Relaxed surfaces of NaYSiO4 (Pnma)

Miller indices refer to the conventional cell with roughly a = 11.2 Å, b = 6.4 Å, c = 5.1 Å. A slab's termination, or an adsorbate's site, needn't be the most stable one. Unless it was free, the lattice is the bulk crystal's, which may come from another functional.

A (010) slab (8 Na, 32 O, 8 Si and 8 Y atoms), relaxed in r2SCAN:
56
Lattice="5.1237 0 0 0 11.1566 0 0 0 28.1293" pbc="T T F"
Na 4.962 0.232 7.549
O 3.616 2.032 7.972
O 4.261 7.828 8.107
O 3.24 10.782 9.009
Si 2.808 1.197 9.111
O 1.197 1.381 9.066
O 4.459 5.23 9.097
Si 4.888 6.798 9.191
Y 4.963 3.17 9.327
O 1.356 6.966 9.342
Y 2.699 8.641 9.373
O 3.5 1.859 10.493
O 4.101 7.392 10.587
Na 2.575 5.549 10.692
Na 5.103 0.024 10.818
O 1.039 3.641 11.186
O 1.505 9.302 11.205
O 3.858 4.312 12.39
Si 0.339 4.471 12.443
Y 0.023 8.013 12.448
O 3.841 9.923 12.409
O 1.67 0.439 12.488
Y 2.561 2.447 12.472
O 0.902 5.986 12.458
Si 2.233 10.072 12.472
O 1.036 3.67 13.724
O 1.549 9.26 13.746
Na 2.578 5.598 14.026
Na 0.016 11.137 14.103
O 3.598 1.908 14.405
O 4.111 7.475 14.383
O 4.232 5.139 15.641
Si 2.901 1.108 15.686
O 1.296 1.266 15.739
Y 5.123 3.131 15.657
Si 4.795 6.663 15.657
O 1.279 6.811 15.721
Y 2.584 8.722 15.681
O 3.464 10.749 15.671
O 3.601 1.937 16.943
O 4.067 7.433 16.924
Na 2.541 5.555 17.311
Na 0.013 0.029 17.437
O 1.539 9.343 17.542
O 0.938 3.719 17.636
Y 2.401 2.408 18.802
Y 0.137 8.094 18.757
O 3.918 9.769 18.787
Si 2.326 9.937 18.939
O 1.897 0.348 19.032
Si 0.246 4.381 19.018
O 3.759 4.198 19.063
O 0.678 5.953 19.12
O 1.699 8.907 20.022
O 1.054 3.546 20.157
Na 2.4 5.346 20.58

A (010) slab (8 Na, 32 O, 8 Si and 8 Y atoms), relaxed in r2SCAN with the first 22 atoms held:
56
Lattice="5.1237 0 0 0 11.1566 0 0 0 27.7952" pbc="T T F"
O 1.691 0.424 12.461
Y 2.567 2.451 12.461
O 3.843 4.329 12.461
Si 0.324 4.474 12.461
O 0.87 6.002 12.461
Y 5.119 8.03 12.461
O 3.842 9.908 12.461
Si 2.238 10.053 12.461
O 1.039 3.677 13.731
O 1.522 9.255 13.731
Na 0 0 14.065
Na 2.562 5.578 14.065
O 3.601 1.901 14.399
O 4.084 7.479 14.399
Si 2.886 1.104 15.668
O 1.282 1.249 15.668
Y 0.005 3.127 15.668
O 4.253 5.155 15.668
Si 4.799 6.682 15.668
O 1.28 6.827 15.668
Y 2.557 8.705 15.668
O 3.432 10.733 15.668
Na 4.973 0.338 7.453
Na 2.712 5.916 7.453
O 3.593 2.107 7.927
O 4.093 7.686 7.927
O 4.43 5.234 8.907
O 3.255 10.812 8.907
O 1.196 1.402 9.02
O 1.366 6.981 9.02
Si 2.808 1.228 9.055
Si 4.878 6.806 9.055
Y 4.972 3.154 9.365
Y 2.713 8.732 9.365
O 3.508 1.849 10.442
O 4.178 7.427 10.442
Na 5.096 0.055 10.902
Na 2.59 5.633 10.902
O 1.017 3.698 11.145
O 1.545 9.276 11.145
O 3.613 1.922 16.885
O 4.073 7.5 16.885
Na 5.095 0.057 17.472
O 1.081 3.722 17.494
Na 2.591 5.635 17.472
O 1.48 9.3 17.494
O 3.841 4.176 18.733
O 3.844 9.754 18.733
O 1.88 0.406 18.848
Si 0.299 4.411 18.85
O 0.682 5.984 18.848
Si 2.262 9.99 18.85
Y 2.477 2.499 18.854
Y 0.085 8.077 18.854
O 0.981 3.515 20.007
O 1.581 9.093 20.007

A (201) slab (12 Na, 48 O, 12 Si and 12 Y atoms), relaxed in r2SCAN:
84
Lattice="6.4146 0 0 0 15.1485 0 0 0 26.8163" pbc="T T F"
O 3.965 0.977 7.619
O 1.812 12.904 7.768
Na 3.355 3.051 7.889
O 1.61 10.121 8.122
Y 1.859 15.013 8.141
Si 1.709 11.585 8.691
O 1.473 1.923 8.777
O 5.999 14.697 8.914
Si 4.657 0.517 8.999
O 3.425 6.867 9.499
O 6.162 6.885 9.516
Na 3.083 9.154 9.543
O 3.49 14.563 9.525
Na 0.134 9.172 9.55
Y 4.872 12.803 9.705
O 3.01 11.621 9.797
O 0.422 11.793 9.79
O 2.844 3.842 9.995
Y 1.574 5.86 10.047
Si 1.542 2.797 10.134
O 4.835 1.566 10.225
O 0.341 3.914 10.231
Si 4.788 6.975 10.406
O 4.792 8.489 11.08
Y 4.779 3.601 11.194
Na 0.072 0.129 11.434
O 1.635 1.866 11.458
O 1.595 9.35 11.475
Na 3.301 0.166 11.617
O 4.771 5.802 11.557
Y 1.666 11.595 11.72
O 4.93 13.439 11.756
O 1.6 6.671 12.012
O 1.671 13.729 12.372
Si 1.594 8.192 12.591
O 6.137 11.315 12.894
O 3.595 11.352 12.898
Si 4.881 12.391 12.996
Y 4.806 9.348 13.11
O 3.522 3.395 13.179
O 6.07 3.365 13.176
Na 6.404 5.826 13.389
Na 3.197 5.856 13.427
O 0.315 8.288 13.637
O 2.862 8.317 13.64
Y 1.598 2.335 13.706
Si 1.674 14.44 13.821
O 0.388 0.331 13.919
O 2.929 0.368 13.922
Si 4.801 3.491 14.225
O 4.878 13.102 14.444
O 4.807 5.012 14.804
Y 4.873 0.087 15.096
O 1.723 13.392 15.06
Na 0.093 11.517 15.199
O 4.803 2.333 15.341
O 1.564 5.881 15.26
O 4.842 9.816 15.358
Na 3.279 11.554 15.383
Y 1.571 8.082 15.623
O 1.584 3.193 15.737
Si 1.58 4.707 16.41
O 3.548 7.768 16.585
O 1.628 10.117 16.591
Si 4.75 8.885 16.682
Y 4.781 5.823 16.769
O 6.052 7.84 16.821
O 6.217 0.062 17.02
O 3.63 15.038 17.026
Y 1.664 14.028 17.111
Na 3.341 2.511 17.266
Na 6.291 2.529 17.273
O 0.218 4.815 17.317
O 2.955 4.798 17.301
O 0.283 12.268 17.292
Si 1.45 11.166 17.818
O 2.791 12.134 17.903
O 4.681 9.759 18.04
Si 4.916 0.097 18.125
O 4.817 1.562 18.694
Y 5.066 11.818 18.675
Na 0.148 8.632 18.927
O 5.019 13.927 19.049
O 0.758 10.706 19.197

A (101) slab (12 Na, 48 O, 12 Si and 12 Y atoms), relaxed in r2SCAN:
84
Lattice="6.4146 0 0 0 12.2769 0 0 0 29.2684" pbc="T T F"
Na 0.1 6.01 7.989
Na 3.468 12.014 7.983
O 3.977 9.904 8.249
O 3.429 3.682 8.257
O 6.15 3.817 8.25
O 1.493 11.179 9.018
Y 1.572 2.986 9.079
Si 4.754 4.131 9.089
Y 1.88 9.07 9.142
O 4.804 5.749 9.398
O 1.637 6.855 9.403
O 2.842 1.064 9.723
Si 4.682 9.866 9.706
O 0.332 1.188 9.87
O 6.037 8.939 9.857
Si 1.535 0.103 10.107
O 4.783 3.347 10.544
O 3.512 8.961 10.52
O 4.839 11.231 10.561
O 1.606 4.386 10.665
Si 1.666 6.002 10.779
Y 4.787 1.185 10.932
Y 4.863 7.188 11.022
O 1.609 11.824 11.629
O 2.936 6.343 11.775
O 0.404 6.421 11.766
Na 0.043 10.128 12.232
Na 3.23 3.999 12.306
Na 6.4 4.006 12.293
Na 3.304 10.182 12.378
O 3.539 1.639 12.872
O 6.075 1.623 12.873
O 4.918 8.468 12.974
Y 1.605 0.718 13.588
O 1.654 9.054 13.641
Y 1.649 6.847 13.656
Si 4.812 2.058 13.858
O 4.817 3.675 14.014
O 1.609 4.603 14.012
O 2.921 11.245 14.439
Si 4.872 7.93 14.488
O 0.382 11.222 14.464
O 3.59 6.916 14.805
O 6.128 6.893 14.83
Si 1.664 10.209 14.78
O 4.816 1.258 15.256
O 1.61 2.186 15.254
Si 1.605 3.804 15.411
O 4.862 9.084 15.627
Y 4.857 11.292 15.612
Y 4.812 5.143 15.68
O 1.711 9.671 16.294
O 0.332 4.223 16.396
O 2.867 4.239 16.396
Na 0.097 7.956 16.89
Na 0.023 1.863 16.963
Na 3.193 1.856 16.976
Na 3.251 8.011 17.037
O 3.611 11.718 17.503
O 6.143 11.795 17.493
O 4.816 6.315 17.639
Y 1.656 10.951 18.246
Y 1.58 4.677 18.337
Si 4.874 12.137 18.489
O 4.813 1.476 18.603
O 1.576 2.515 18.725
O 1.632 6.908 18.707
O 0.305 9.178 18.748
Si 4.743 5.759 19.161
O 3.539 4.674 19.398
O 2.83 9.199 19.411
O 6.049 4.798 19.545
Si 1.475 8.272 19.563
O 1.597 0.113 19.87
O 4.844 11.283 19.865
Y 5.087 9.069 20.126
Si 1.547 1.731 20.179
Y 4.779 2.876 20.189
O 4.701 6.96 20.25
O 2.943 2.045 21.018
O 0.221 2.18 21.012
O 0.77 8.235 21.02
Na 0.261 6.125 21.285
Na 3.307 12.129 21.279

A (121) slab (16 Na, 64 O, 16 Si and 16 Y atoms), relaxed in r2SCAN with the first 50 atoms held:
112
Lattice="12.0895 0 0 4.3429 11.483 0 0 0 25.4866" pbc="T T F"
Y 1.795 4.648 10.84
O 5.926 9.134 10.813
Y 3.957 10.388 10.845
O 12.446 0.985 10.874
Si 8.11 5.997 10.994
O 8.573 7.55 11.074
O 14.965 8.403 11.058
Si 5.389 0.174 11.328
Na 2.641 1.287 11.423
Na 8.686 1.287 11.423
Na 4.813 7.029 11.423
Na 10.857 7.029 11.423
O 12.325 9 11.363
Si 11.983 2.401 11.517
O 9.39 5.057 11.482
O 6.75 5.654 11.787
O 13.142 6.508 11.771
Si 13.605 8.061 11.851
O 4.926 1.59 11.972
Y 5.668 3.67 12
O 3.699 4.923 12.032
Y 7.831 9.41 12.006
O 10.623 2.34 12.378
O 1.174 3.01 12.382
O 9.799 10.538 12.554
O 7.573 2.876 12.933
O 4.109 10.404 13.104
O 6.749 11.074 13.108
O 8.103 0.341 13.515
Y 9.541 4.004 13.481
O 13.672 8.491 13.454
Y 11.704 9.744 13.486
Si 3.767 5.353 13.635
O 4.23 6.906 13.716
O 10.622 7.759 13.7
O 7.982 8.357 14.004
Si 5.389 11.013 13.97
Na 4.343 0.644 14.064
Na 10.388 0.644 14.064
O 5.047 4.414 14.124
Na 6.514 6.385 14.064
Na 12.559 6.385 14.064
Si 7.64 1.757 14.158
O 2.407 5.011 14.428
O 8.799 5.864 14.412
Si 9.262 7.417 14.493
O 0.583 0.946 14.613
Y 1.325 3.026 14.642
Y 3.488 8.766 14.647
O 11.446 4.28 14.674
O 4.405 4.203 7.592
O 8.393 0.419 7.874
O 4.465 1.55 8.187
O 10.656 2.158 8.191
O 12.853 8.211 8.347
O 7.195 9.108 8.403
O 10.242 9.75 8.369
Y 8.551 10.849 8.366
Y 5.959 5.308 8.548
Na 3.07 7.928 8.632
Na 6.694 1.739 8.695
Na 12.808 1.984 8.717
Si 4.141 3.05 8.718
Si 12.491 6.731 8.698
Na 9.164 7.739 8.732
Si 9.476 1.211 8.783
O 4.546 9.739 8.777
O 13.72 5.785 8.914
O 11.013 6.207 8.888
O 5.32 7.235 9.052
Si 5.808 8.822 9.18
Y 12.174 10.202 9.205
Y 9.996 4.07 9.4
O 8.031 5.545 9.368
O 2.75 3.066 9.547
O 8.623 2.437 9.575
O 5.402 3.569 9.764
O 9.866 0.015 9.893
O 6.71 0.229 10.44
O 11.897 3.587 10.362
O 8.406 11.064 10.513
O 6.319 1.702 15.047
O 8.966 2.35 14.974
O 5.475 9.827 15.124
O 3.162 1.916 15.593
O 11.97 9.845 15.723
O 14.622 10.348 15.94
O 8.749 10.977 15.912
O 9.341 7.868 16.118
Y 7.376 9.343 16.087
Y 5.197 3.212 16.281
Si 11.564 4.592 16.307
O 12.051 6.179 16.435
O 6.359 7.207 16.598
O 3.651 7.629 16.572
Si 3.553 0.719 16.704
O 12.826 3.675 16.71
Na 6.335 0.192 16.792
Na 8.208 5.675 16.754
Si 4.88 6.683 16.789
Si 13.231 10.364 16.768
Na 4.564 11.43 16.77
Na 2.212 5.486 16.855
Y 11.413 8.106 16.939
Y 8.821 2.565 17.121
O 7.13 3.664 17.118
O 10.177 4.306 17.084
O 4.518 5.203 17.14
O 8.563 0.381 17.3
O 6.716 11.256 17.296
O 4.636 1.512 17.613
O 12.967 9.21 17.895
